Relaxed structures: Fd-3m ZnGa2O4(100) on P63/mmc InGaO3(11-20)

2 cells of ZnGa2O4(100) on 1 of InGaO3(11-20), with [011] along [1-100]; the film is strained by +2.2% and −2.2% in the plane and +0.1% along its normal. The learned potential PET-MAD placed the film on the substrate, for up to three pairs of terminations. DFT then relaxed up to 6 Å on each side of the interface, with the rest of the substrate held and the rest of the film rigid, and the same atoms of each slab alone.

The interface (58 Ga, 22 In, 138 O and 18 Zn atoms), relaxed in r2SCAN+rVV10:
236
Lattice="5.753 0 0 0 12.0271 0 0 0 50.4" pbc="T T F"
O 3.847 4.84 6.54
O 1.907 10.853 6.543
O 4.141 1.071 6.588
O 0.245 3.335 6.647
O 1.613 7.084 6.588
O 5.511 9.346 6.645
In 0.028 5.654 6.744
In 5.726 11.667 6.744
Ga 4.187 2.96 6.821
Ga 1.568 8.974 6.82
In 2.872 0.064 8.164
O 0.965 1.006 8.184
In 2.881 6.08 8.163
O 4.788 7.021 8.183
O 2.98 2.9 8.289
Ga 1.085 2.981 8.276
O 2.774 8.911 8.289
Ga 4.669 8.995 8.274
O 1.109 4.961 8.449
O 4.646 10.973 8.448
O 0.05 2.939 9.909
O 3.876 4.973 9.905
O 5.703 8.95 9.909
O 1.877 10.986 9.905
In 5.741 0.053 9.955
O 3.823 1.057 9.959
Ga 3.882 3.018 9.97
In 0.012 6.068 9.954
O 1.93 7.071 9.959
Ga 1.872 9.032 9.97
In 2.877 0 11.592
O 0.959 1.052 11.592
Ga 0.959 3.007 11.592
O 2.877 3.007 11.592
O 0.959 4.962 11.592
In 2.877 6.014 11.592
O 4.794 7.065 11.592
O 2.877 9.02 11.592
Ga 4.794 9.02 11.592
O 4.794 10.976 11.592
In 0 0 13.253
O 3.835 1.052 13.253
O 0 3.007 13.253
Ga 3.835 3.007 13.253
O 3.835 4.962 13.253
In 0 6.014 13.253
O 1.918 7.065 13.253
O 0 9.02 13.253
Ga 1.918 9.02 13.253
O 1.918 10.976 13.253
In 2.877 0 14.913
O 0.959 1.052 14.913
Ga 0.959 3.007 14.913
O 2.877 3.007 14.913
O 0.959 4.962 14.913
In 2.877 6.014 14.913
O 4.794 7.065 14.913
O 2.877 9.02 14.913
Ga 4.794 9.02 14.913
O 4.794 10.976 14.913
In 0 0 16.574
O 3.835 1.052 16.574
O 0 3.007 16.574
Ga 3.835 3.007 16.574
O 3.835 4.962 16.574
In 0 6.014 16.574
O 1.918 7.065 16.574
O 0 9.02 16.574
Ga 1.918 9.02 16.574
O 1.918 10.976 16.574
In 2.877 0 18.235
O 0.959 1.052 18.235
Ga 0.959 3.007 18.235
O 2.877 3.007 18.235
O 0.959 4.962 18.235
In 2.877 6.014 18.235
O 4.794 7.065 18.235
O 2.877 9.02 18.235
Ga 4.794 9.02 18.235
O 4.794 10.976 18.235
Ga 1.893 8.991 19.845
O 1.849 10.959 19.779
In 5.752 0.026 19.914
O 3.824 1.031 19.942
O 0.006 3.015 19.896
Ga 3.842 2.977 19.897
O 3.817 4.936 19.884
In 5.747 5.951 19.901
O 1.877 7.043 19.878
O 5.732 9.078 19.922
O 4.723 7.038 21.437
O 2.949 9.219 21.4
O 1.139 1.051 21.486
In 2.866 5.959 21.533
In 2.837 11.775 21.473
Ga 0.955 2.978 21.592
O 2.917 3.117 21.584
Ga 4.814 9.054 21.597
O 0.886 4.926 21.703
O 4.831 11.126 21.722
O 5.512 2.54 23.01
O 2.058 7.157 22.954
Ga 1.896 8.985 23.05
O 1.724 10.922 23.027
Ga 3.916 3.333 23.144
In 0.056 6.484 23.171
O 5.744 8.741 23.175
In 0.001 0.31 23.298
O 3.889 5.215 23.554
O 3.927 0.356 24.436
O 2.787 3.095 24.567
O 2.963 9.344 24.568
Ga 2.566 11.178 24.785
Ga 2.527 4.897 24.917
O 0.948 5.846 24.93
O 1.123 0.358 25.033
Zn 3.549 1.741 25.791
Zn 3.652 8.353 25.962
Ga 0.665 0.232 26.815
O 2.195 4.74 26.801
Ga 0.704 6.203 26.788
O 2.147 10.745 26.772
O 5.272 10.684 26.84
O 5.293 4.679 26.893
O 5.206 7.789 26.889
O 5.172 1.788 26.971
O 2.037 7.795 26.966
Ga 0.811 9.347 27.036
O 2.054 1.823 27.064
Ga 0.772 3.284 27.063
Zn 3.735 4.687 28.018
Zn 3.701 10.75 27.978
O 0.74 0.358 28.846
O 0.754 6.384 28.822
O 0.768 9.078 28.938
Ga 2.189 1.696 28.992
Ga 5.065 1.711 28.98
O 0.757 3.078 28.973
Ga 2.2 7.7 28.968
Ga 5.081 7.72 28.979
O 3.634 0.347 29.081
O 3.638 3.064 29.11
O 3.647 6.369 29.069
O 3.644 9.069 29.064
Zn 0.758 4.764 29.983
Zn 0.758 10.773 29.98
O 2.324 1.705 30.968
O 4.948 1.705 30.967
O 2.324 7.719 30.968
O 4.948 7.719 30.967
Ga 3.636 0.202 31.058
Ga 3.636 3.209 31.056
O 2.324 4.712 31.148
O 4.948 4.712 31.148
Ga 3.636 6.216 31.058
Ga 3.636 9.222 31.056
O 2.324 10.726 31.148
O 4.948 10.726 31.148
Zn 0.76 1.705 32.14
Zn 0.76 7.719 32.14
O 3.636 0.058 33.039
O 3.637 3.352 33.039
O 3.636 6.072 33.039
O 3.637 9.366 33.039
Ga 2.198 4.711 33.139
Ga 5.075 4.712 33.139
Ga 2.198 10.725 33.139
Ga 5.075 10.726 33.139
O 0.76 0.058 33.24
O 0.759 3.352 33.239
O 0.76 6.072 33.24
O 0.759 9.366 33.239
Zn 3.636 1.705 34.139
Zn 3.636 7.719 34.139
O 2.072 4.712 35.131
O 5.201 4.712 35.131
O 2.072 10.726 35.131
O 5.201 10.725 35.131
Ga 0.76 0.202 35.22
Ga 0.76 3.209 35.222
Ga 0.76 6.215 35.22
Ga 0.76 9.223 35.222
O 2.072 1.705 35.312
O 5.201 1.705 35.312
O 2.072 7.719 35.312
O 5.201 7.719 35.312
Zn 3.636 4.712 36.304
Zn 3.636 10.726 36.304
O 0.76 0.346 37.203
O 0.759 3.065 37.203
O 0.76 6.359 37.203
O 0.759 9.078 37.203
Ga 2.198 1.705 37.303
Ga 5.074 1.704 37.303
Ga 2.198 7.719 37.303
Ga 5.074 7.718 37.303
O 3.636 0.345 37.403
O 3.637 3.065 37.404
O 3.636 6.359 37.403
O 3.637 9.079 37.404
Zn 0.678 4.711 38.284
Zn 0.678 10.725 38.284
O 2.336 1.721 39.303
O 4.942 1.708 39.298
O 2.336 7.735 39.303
O 4.942 7.721 39.298
Ga 3.659 0.189 39.38
Ga 3.666 3.211 39.377
O 2.317 4.686 39.357
Ga 3.659 6.203 39.38
Ga 3.666 9.225 39.377
O 2.317 10.7 39.357
O 4.915 4.701 39.513
O 4.915 10.714 39.513
Zn 0.743 1.832 40.458
Zn 0.743 7.846 40.458
Ga 2.048 4.693 41.225
Ga 2.048 10.707 41.225
O 3.518 0.015 41.343
O 3.518 6.028 41.343
O 0.775 0.114 41.488
O 3.536 3.351 41.461
O 0.775 6.127 41.488
O 3.536 9.364 41.461
O 0.7 3.449 41.562
O 0.7 9.463 41.562
Ga 4.993 4.703 41.714
Ga 4.993 10.716 41.714
Zn 3.099 1.679 42.365
Zn 3.099 7.692 42.365
Ga 0.694 0.349 43.431
Ga 0.694 6.362 43.431
O 5.082 5.281 43.527
O 5.082 11.295 43.527
O 2.056 1.313 43.86
O 2.056 7.327 43.86

The strained slab of Fd-3m ZnGa2O4(100) alone (36 Ga, 72 O and 18 Zn atoms), relaxed in r2SCAN+rVV10:
126
Lattice="5.753 0 0 0 12.0271 0 0 0 33.6" pbc="T T F"
O 3.292 3.349 7.109
O 3.295 9.364 7.11
O 1.59 0.264 7.58
Ga 2.506 4.784 7.642
O 1.595 6.279 7.582
Ga 2.504 10.798 7.641
Zn 3.547 2.152 8.508
Zn 3.546 8.165 8.507
Ga 0.797 0.27 9.332
Ga 0.797 6.284 9.332
O 5.298 4.781 9.414
O 5.298 10.794 9.416
O 5.194 1.789 9.509
O 2.133 4.63 9.54
O 5.194 7.802 9.509
O 2.132 10.644 9.54
O 2.032 1.842 9.689
Ga 0.712 3.333 9.734
O 2.032 7.856 9.69
Ga 0.712 9.347 9.735
Zn 3.767 4.722 10.632
Zn 3.766 10.735 10.632
O 0.75 0.378 11.458
O 0.75 6.391 11.458
Ga 2.181 1.709 11.628
Ga 5.067 1.68 11.613
O 0.713 3.078 11.617
Ga 2.181 7.723 11.628
Ga 5.067 7.694 11.613
O 0.713 9.092 11.617
O 3.634 0.352 11.709
O 3.647 3.06 11.719
O 3.634 6.365 11.709
O 3.647 9.073 11.719
Zn 0.759 4.789 12.616
Zn 0.758 10.803 12.616
O 2.323 1.708 13.604
O 4.947 1.708 13.604
O 2.323 7.721 13.604
O 4.947 7.722 13.604
Ga 3.635 0.205 13.695
Ga 3.635 3.212 13.693
Ga 3.635 6.219 13.695
Ga 3.635 9.225 13.693
O 2.323 4.715 13.784
O 4.947 4.715 13.785
O 2.323 10.729 13.784
O 4.947 10.728 13.785
Zn 0.758 1.708 14.777
Zn 0.758 7.722 14.777
O 3.635 0.061 15.676
O 3.635 3.355 15.676
O 3.635 6.074 15.676
O 3.635 9.369 15.676
Ga 2.197 4.714 15.776
Ga 5.074 4.715 15.776
Ga 2.197 10.728 15.776
Ga 5.074 10.728 15.776
O 0.759 0.061 15.877
O 0.758 3.355 15.876
O 0.759 6.075 15.877
O 0.758 9.368 15.876
Zn 3.635 1.708 16.775
Zn 3.635 7.722 16.775
O 2.071 4.715 17.768
O 5.2 4.715 17.768
O 2.071 10.728 17.768
O 5.2 10.728 17.768
Ga 0.759 0.205 17.857
O 2.071 1.708 17.948
O 5.2 1.708 17.948
Ga 0.759 3.212 17.859
Ga 0.759 6.218 17.857
O 2.071 7.722 17.948
O 5.2 7.722 17.948
Ga 0.759 9.225 17.859
Zn 3.635 4.715 18.941
Zn 3.635 10.728 18.941
O 0.759 0.348 19.84
O 0.758 3.067 19.84
O 0.759 6.362 19.84
O 0.758 9.081 19.84
Ga 2.197 1.708 19.94
Ga 5.073 1.707 19.94
Ga 2.197 7.722 19.94
Ga 5.073 7.721 19.94
O 3.634 0.348 20.04
O 3.636 3.068 20.041
O 3.634 6.362 20.04
O 3.636 9.082 20.041
Zn 0.677 4.714 20.921
Zn 0.677 10.727 20.921
O 2.335 1.724 21.94
O 4.941 1.711 21.935
O 2.335 7.738 21.94
O 4.941 7.724 21.935
Ga 3.657 0.192 22.017
Ga 3.665 3.214 22.014
O 2.316 4.689 21.994
Ga 3.657 6.205 22.017
Ga 3.665 9.227 22.014
O 2.316 10.703 21.994
O 4.913 4.704 22.15
O 4.913 10.717 22.15
Zn 0.742 1.835 23.095
Zn 0.742 7.848 23.095
Ga 2.047 4.696 23.862
Ga 2.047 10.71 23.862
O 3.517 0.018 23.98
O 3.517 6.031 23.98
O 0.774 0.117 24.125
O 3.535 3.353 24.097
O 0.774 6.13 24.125
O 3.535 9.367 24.097
O 0.699 3.452 24.199
O 0.699 9.466 24.199
Ga 4.992 4.706 24.351
Ga 4.992 10.719 24.351
Zn 3.098 1.681 25.002
Zn 3.098 7.695 25.002
Ga 0.693 0.351 26.067
Ga 0.693 6.365 26.067
O 5.081 5.284 26.164
O 5.081 11.297 26.164
O 2.055 1.316 26.497
O 2.055 7.33 26.497

The interface (58 Ga, 22 In, 138 O and 18 Zn atoms), relaxed in r2SCAN+rVV10:
236
Lattice="5.753 0 0 0 12.0271 0 0 0 50.4" pbc="T T F"
O 3.847 4.84 6.621
O 1.907 10.853 6.625
O 4.141 1.071 6.669
O 0.245 3.335 6.728
O 1.613 7.084 6.669
O 5.511 9.346 6.726
In 0.028 5.654 6.826
In 5.726 11.667 6.826
Ga 4.187 2.96 6.902
Ga 1.568 8.974 6.901
In 2.872 0.064 8.245
In 2.881 6.08 8.244
O 0.965 1.006 8.265
O 4.788 7.021 8.265
O 2.98 2.9 8.37
Ga 1.085 2.981 8.357
O 2.774 8.911 8.37
Ga 4.669 8.995 8.356
O 1.109 4.961 8.53
O 4.646 10.973 8.53
In 5.741 0.053 10.036
O 3.823 1.057 10.04
O 0.05 2.939 9.991
O 3.876 4.973 9.986
In 0.012 6.068 10.036
O 1.93 7.071 10.04
O 5.703 8.95 9.99
O 1.877 10.986 9.986
Ga 3.882 3.018 10.052
Ga 1.872 9.032 10.052
In 2.877 0 11.673
O 0.959 1.052 11.673
Ga 0.959 3.007 11.673
O 2.877 3.007 11.673
O 0.959 4.962 11.673
In 2.877 6.014 11.673
O 4.794 7.065 11.673
O 2.877 9.02 11.673
Ga 4.794 9.02 11.673
O 4.794 10.976 11.673
In 0 0 13.334
O 3.835 1.052 13.334
O 0 3.007 13.334
Ga 3.835 3.007 13.334
O 3.835 4.962 13.334
In 0 6.014 13.334
O 1.918 7.065 13.334
O 0 9.02 13.334
Ga 1.918 9.02 13.334
O 1.918 10.976 13.334
In 2.877 0 14.995
O 0.959 1.052 14.995
Ga 0.959 3.007 14.995
O 2.877 3.007 14.995
O 0.959 4.962 14.995
In 2.877 6.014 14.995
O 4.794 7.065 14.995
O 2.877 9.02 14.995
Ga 4.794 9.02 14.995
O 4.794 10.976 14.995
In 0 0 16.655
O 3.835 1.052 16.655
O 0 3.007 16.655
Ga 3.835 3.007 16.655
O 3.835 4.962 16.655
In 0 6.014 16.655
O 1.918 7.065 16.655
O 0 9.02 16.655
Ga 1.918 9.02 16.655
O 1.918 10.976 16.655
In 2.877 0 18.316
O 0.959 1.052 18.316
Ga 0.959 3.007 18.316
O 2.877 3.007 18.316
O 0.959 4.962 18.316
In 2.877 6.014 18.316
O 4.794 7.065 18.316
O 2.877 9.02 18.316
Ga 4.794 9.02 18.316
O 4.794 10.976 18.316
Ga 3.856 2.957 19.925
O 3.894 4.947 19.852
O 3.853 1.017 19.966
O 0.012 3.058 19.989
In 5.747 6.026 19.965
O 1.921 7.058 20.024
Ga 1.932 9 20.014
O 0.011 9.059 19.978
O 1.949 10.934 19.991
In 5.744 11.965 19.988
O 1.02 1.039 21.491
O 2.822 3.242 21.487
In 2.896 5.791 21.525
O 4.639 7.105 21.523
Ga 0.962 3.016 21.649
O 0.909 5.083 21.738
Ga 4.872 9.038 21.694
O 2.872 9.069 21.741
In 2.839 11.927 21.668
O 4.844 10.955 21.812
O 3.764 1.211 22.931
O 4.074 4.958 23.032
Ga 3.95 3.035 23.084
O 0.302 8.574 23.143
In 5.746 6.355 23.242
In 5.713 0.47 23.281
O 0.091 2.773 23.279
Ga 2.11 8.589 23.38
O 1.755 11.414 23.685
O 2.05 6.661 23.968
O 3.282 9.34 24.605
O 3.237 3.399 24.818
Ga 3.293 5.312 24.77
Ga 3.14 11.185 24.847
O 4.601 0.203 25.144
O 4.703 6.477 25.066
Zn 4.086 1.97 25.813
Zn 4.147 8.119 25.823
O 2.571 5.16 26.677
O 2.544 11.097 26.726
O 0.075 4.963 26.944
O 2.495 1.974 27.041
O 5.72 2.053 26.992
Ga 1.321 3.567 26.976
Ga 1.172 6.507 26.988
O 2.524 8.057 27.028
O 5.738 8.103 27.026
Ga 1.145 0.475 27.074
Ga 1.291 9.585 27.086
O 0.063 10.977 27.067
Zn 4.164 5.052 27.911
Zn 4.136 11.065 27.972
O 1.292 3.392 28.941
O 1.252 6.689 28.938
O 1.241 0.692 28.99
Ga 2.697 2.024 29.028
Ga 5.563 2.076 29.016
Ga 2.71 8.016 29.021
Ga 5.573 8.06 29.034
O 1.3 9.384 29.01
O 4.131 0.681 29.105
O 4.126 3.41 29.093
O 4.143 6.678 29.098
O 4.13 9.409 29.109
Zn 1.252 5.041 30.02
Zn 1.249 11.055 30.042
O 2.819 2.036 31.006
O 5.443 2.036 31.005
O 2.819 8.05 31.006
O 5.443 8.05 31.005
Ga 4.131 0.533 31.096
Ga 4.131 3.54 31.095
Ga 4.131 6.547 31.096
Ga 4.131 9.553 31.095
O 2.819 5.043 31.186
O 5.443 5.043 31.186
O 2.819 11.057 31.186
O 5.443 11.056 31.186
Zn 1.254 2.036 32.178
Zn 1.254 8.05 32.178
O 4.13 0.389 33.077
O 4.131 3.683 33.077
O 4.13 6.402 33.077
O 4.131 9.697 33.077
Ga 2.692 5.042 33.177
Ga 5.569 5.043 33.178
Ga 2.692 11.056 33.177
Ga 5.569 11.056 33.178
O 1.255 0.389 33.278
O 1.254 3.683 33.277
O 1.255 6.403 33.278
O 1.254 9.697 33.277
Zn 4.131 2.036 34.177
Zn 4.131 8.05 34.177
O 2.566 5.043 35.169
O 5.695 5.043 35.169
O 2.566 11.056 35.169
O 5.695 11.056 35.169
Ga 1.254 0.533 35.258
O 2.566 2.036 35.35
O 5.695 2.036 35.35
Ga 1.254 3.54 35.26
Ga 1.254 6.546 35.258
O 2.566 8.05 35.35
O 5.695 8.05 35.35
Ga 1.254 9.553 35.26
Zn 4.131 5.043 36.342
Zn 4.131 11.056 36.342
O 1.254 0.676 37.241
O 1.254 3.396 37.241
O 1.254 6.69 37.241
O 1.254 9.409 37.241
Ga 2.693 2.036 37.341
Ga 5.569 2.035 37.341
Ga 2.693 8.05 37.341
Ga 5.569 8.049 37.341
O 4.13 0.676 37.441
O 4.131 3.396 37.442
O 4.13 6.69 37.441
O 4.131 9.41 37.442
Zn 1.242 5.04 38.299
Zn 1.242 11.054 38.299
O 2.819 2.041 39.341
O 5.445 2.033 39.345
O 5.445 8.047 39.345
O 2.819 8.055 39.341
Ga 4.116 0.531 39.411
Ga 4.15 3.527 39.43
O 2.82 5.018 39.445
Ga 4.116 6.545 39.411
Ga 4.15 9.54 39.43
O 2.82 11.031 39.445
O 5.434 5.053 39.471
O 5.434 11.067 39.471
Zn 1.261 2.118 40.523
Zn 1.261 8.131 40.523
O 4.086 0.317 41.379
Ga 2.64 4.991 41.377
Ga 5.583 5.087 41.431
O 4.086 6.331 41.379
Ga 2.64 11.005 41.377
Ga 5.583 11.1 41.431
O 4.134 3.71 41.466
O 4.134 9.724 41.466
O 1.2 3.793 41.59
O 1.2 9.806 41.59
O 1.297 0.391 41.659
O 1.297 6.404 41.659
Zn 4.103 1.979 42.672
Zn 4.103 7.993 42.672
Ga 1.188 1.439 43.435
Ga 1.188 7.453 43.435
O 5.316 1.022 43.766
O 2.624 2.284 43.752
O 5.316 7.036 43.766
O 2.624 8.298 43.752

The strained slab of Fd-3m ZnGa2O4(100) alone (36 Ga, 72 O and 18 Zn atoms), relaxed in r2SCAN+rVV10:
126
Lattice="5.753 0 0 0 12.0271 0 0 0 33.6" pbc="T T F"
O 4.005 0.399 7.205
O 4.375 6.696 7.237
O 4.269 3.442 7.273
Ga 4.333 5.066 7.784
O 2.524 9.42 7.784
Ga 3.277 11.023 7.817
Zn 4.104 1.926 8.311
Zn 3.917 8.03 8.4
O 2.482 5.023 9.412
O 5.647 5.019 9.425
O 0.078 11.003 9.439
Ga 1.361 9.519 9.454
O 2.497 2.033 9.631
Ga 1.229 3.552 9.633
O 5.717 8.057 9.572
O 2.631 11.205 9.629
Ga 1.208 0.485 9.732
O 5.699 2.009 9.65
Ga 1.188 6.469 9.683
O 2.536 7.875 9.777
Zn 4.04 5.054 10.679
Zn 4.301 11.065 10.682
O 1.261 9.397 11.53
O 1.234 0.692 11.643
Ga 2.688 2.031 11.646
O 1.238 3.403 11.574
O 1.179 6.662 11.61
Ga 5.55 8.082 11.61
Ga 5.551 2.054 11.665
Ga 2.66 8.034 11.686
O 4.137 0.691 11.762
O 4.108 3.405 11.75
O 4.116 6.684 11.768
O 4.128 9.411 11.75
Zn 1.24 5.034 12.689
Zn 1.254 11.009 12.656
O 2.812 2.042 13.648
O 5.436 2.042 13.648
O 2.812 8.055 13.648
O 5.436 8.056 13.648
Ga 4.124 0.539 13.739
Ga 4.124 3.546 13.737
Ga 4.124 6.553 13.739
Ga 4.124 9.559 13.737
O 2.812 5.049 13.828
O 5.436 5.049 13.828
O 2.812 11.062 13.828
O 5.436 11.062 13.828
Zn 1.247 2.042 14.82
Zn 1.247 8.056 14.82
O 4.123 0.395 15.72
O 4.124 3.689 15.719
O 4.123 6.408 15.72
O 4.124 9.703 15.719
Ga 2.686 5.048 15.82
Ga 5.562 5.049 15.82
Ga 2.686 11.062 15.82
Ga 5.562 11.062 15.82
O 1.248 0.395 15.92
O 1.247 3.689 15.92
O 1.248 6.409 15.92
O 1.247 9.702 15.92
Zn 4.124 2.042 16.819
Zn 4.124 8.056 16.819
O 2.559 5.049 17.811
O 5.688 5.049 17.812
O 2.559 11.062 17.811
O 5.688 11.062 17.812
Ga 1.247 0.539 17.901
Ga 1.247 3.546 17.902
Ga 1.247 6.552 17.901
Ga 1.247 9.559 17.902
O 2.559 2.042 17.992
O 5.688 2.042 17.992
O 2.559 8.056 17.992
O 5.688 8.056 17.992
Zn 4.124 5.049 18.984
Zn 4.124 11.062 18.984
O 1.247 0.682 19.883
O 1.247 3.401 19.883
O 1.247 6.696 19.883
O 1.247 9.415 19.883
Ga 2.686 2.042 19.984
Ga 5.562 2.041 19.983
Ga 2.686 8.056 19.984
Ga 5.562 8.055 19.983
O 4.123 0.682 20.084
O 4.124 3.402 20.084
O 4.123 6.696 20.084
O 4.124 9.415 20.084
Zn 1.235 5.046 20.941
Zn 1.235 11.06 20.941
O 2.812 2.047 21.983
O 5.438 2.039 21.987
O 2.812 8.06 21.983
O 5.438 8.053 21.987
Ga 4.109 0.537 22.053
Ga 4.143 3.533 22.073
O 2.813 5.024 22.087
O 5.427 5.059 22.114
Ga 4.109 6.551 22.053
Ga 4.143 9.546 22.073
O 2.813 11.037 22.087
O 5.427 11.072 22.114
Zn 1.254 2.124 23.165
Zn 1.254 8.137 23.165
O 4.079 0.323 24.021
Ga 2.633 4.997 24.019
O 4.079 6.337 24.021
Ga 2.633 11.011 24.019
O 4.127 3.716 24.108
Ga 5.577 5.093 24.074
O 4.127 9.73 24.108
Ga 5.577 11.106 24.074
O 1.193 3.799 24.232
O 1.193 9.812 24.232
O 1.29 0.397 24.301
O 1.29 6.41 24.301
Zn 4.096 1.985 25.314
Zn 4.096 7.999 25.314
Ga 1.181 1.445 26.077
Ga 1.181 7.458 26.077
O 5.309 1.028 26.408
O 2.618 2.29 26.395
O 5.309 7.042 26.408
O 2.618 8.304 26.395
